Relaxed crystal structures

AcPd2Bi (Fm-3m), relaxed in r2SCAN:
{"group": "Fm-3m", "cell": {"a": 7.255}, "sites": [["Ac", "4a", 0, 0, 0], ["Bi", "4b", 0.5, 0.5, 0.5], ["Pd", "8c", 0.25, 0.25, 0.25]]}

Mg5Pd3Bi (P63/mcm), relaxed in PBE:
{"group": "P6_3/mcm", "cell": {"a": 8.118, "c": 6.117}, "sites": [["Mg", "4d", "1/3", "2/3", 0], ["Mg", "6g", 0.3354, 0, 0.25], ["Pd", "6g", 0.6543, 0, 0.25], ["Bi", "2b", 0, 0, 0]]}

Mg4Pd3Bi (R-3m), relaxed in r2SCAN:
{"group": "R-3m", "cell": {"a": 4.45, "c": 26.975}, "sites": [["Bi", "3a", 0, 0, 0], ["Pd", "6c", 0, 0, 0.1036], ["Mg", "6c", 0, 0, 0.2024], ["Mg", "6c", 0, 0, 0.394], ["Pd", "3b", 0, 0, 0.5]]}

Mg4Pd3Bi (P4/mmm), relaxed in r2SCAN:
{"group": "P4/mmm", "cell": {"a": 4.415, "c": 7.358}, "sites": [["Mg", "4i", 0, 0.5, 0.2184], ["Pd", "1a", 0, 0, 0], ["Pd", "1b", 0, 0, 0.5], ["Pd", "1c", 0.5, 0.5, 0], ["Bi", "1d", 0.5, 0.5, 0.5]]}

Mg4Pd3Bi (P4/mmm), relaxed in PBE:
{"group": "P4/mmm", "cell": {"a": 4.467, "c": 7.395}, "sites": [["Mg", "4i", 0, 0.5, 0.2195], ["Pd", "1a", 0, 0, 0], ["Pd", "1b", 0, 0, 0.5], ["Pd", "1c", 0.5, 0.5, 0], ["Bi", "1d", 0.5, 0.5, 0.5]]}

Ac4Pd5Bi (R-3m), relaxed in PBE:
{"group": "R-3m", "cell": {"a": 5.32, "c": 32.613}, "sites": [["Bi", "3a", 0, 0, 0], ["Pd", "6c", 0, 0, 0.0977], ["Ac", "6c", 0, 0, 0.1998], ["Pd", "6c", 0, 0, 0.291], ["Ac", "6c", 0, 0, 0.3902], ["Pd", "3b", 0, 0, 0.5]]}

Ac4Pd5Bi (Immm), relaxed in r2SCAN:
{"group": "Immm", "cell": {"a": 4.431, "b": 10.654, "c": 11.485}, "sites": [["Ac", "4g", 0, 0.283, 0], ["Ac", "4i", 0, 0, 0.2391], ["Pd", "2c", 0.5, 0.5, 0], ["Pd", "8l", 0, 0.2979, 0.3086], ["Bi", "2b", 0, 0.5, 0.5]]}

Th4Pd5Bi (Immm), relaxed in PBE:
{"group": "Immm", "cell": {"a": 4.183, "b": 10.185, "c": 11.414}, "sites": [["Th", "4g", 0, 0.2892, 0], ["Th", "4i", 0, 0, 0.2382], ["Pd", "2c", 0.5, 0.5, 0], ["Pd", "8l", 0, 0.294, 0.3176], ["Bi", "2b", 0, 0.5, 0.5]]}

Ac3Pd4Bi (P-6), relaxed in PBE:
{"group": "P-6", "cell": {"a": 7.485, "c": 4.437}, "sites": [["Ac", "3k", 0.3449, 0.0267, 0.5], ["Pd", "3j", 0.7711, -0.0116, 0], ["Pd", "1e", "2/3", "1/3", 0], ["Bi", "1c", "1/3", "2/3", 0]]}

Ac3Pd4Bi (Pmmm), relaxed in r2SCAN:
{"group": "Pmmm", "cell": {"a": 4.087, "b": 4.47, "c": 11.728}, "sites": [["Ac", "1a", 0, 0, 0], ["Ac", "2r", 0, 0.5, 0.3237], ["Pd", "2s", 0.5, 0, 0.2446], ["Pd", "2t", 0.5, 0.5, 0.1133], ["Bi", "1d", 0.5, 0, 0.5]]}
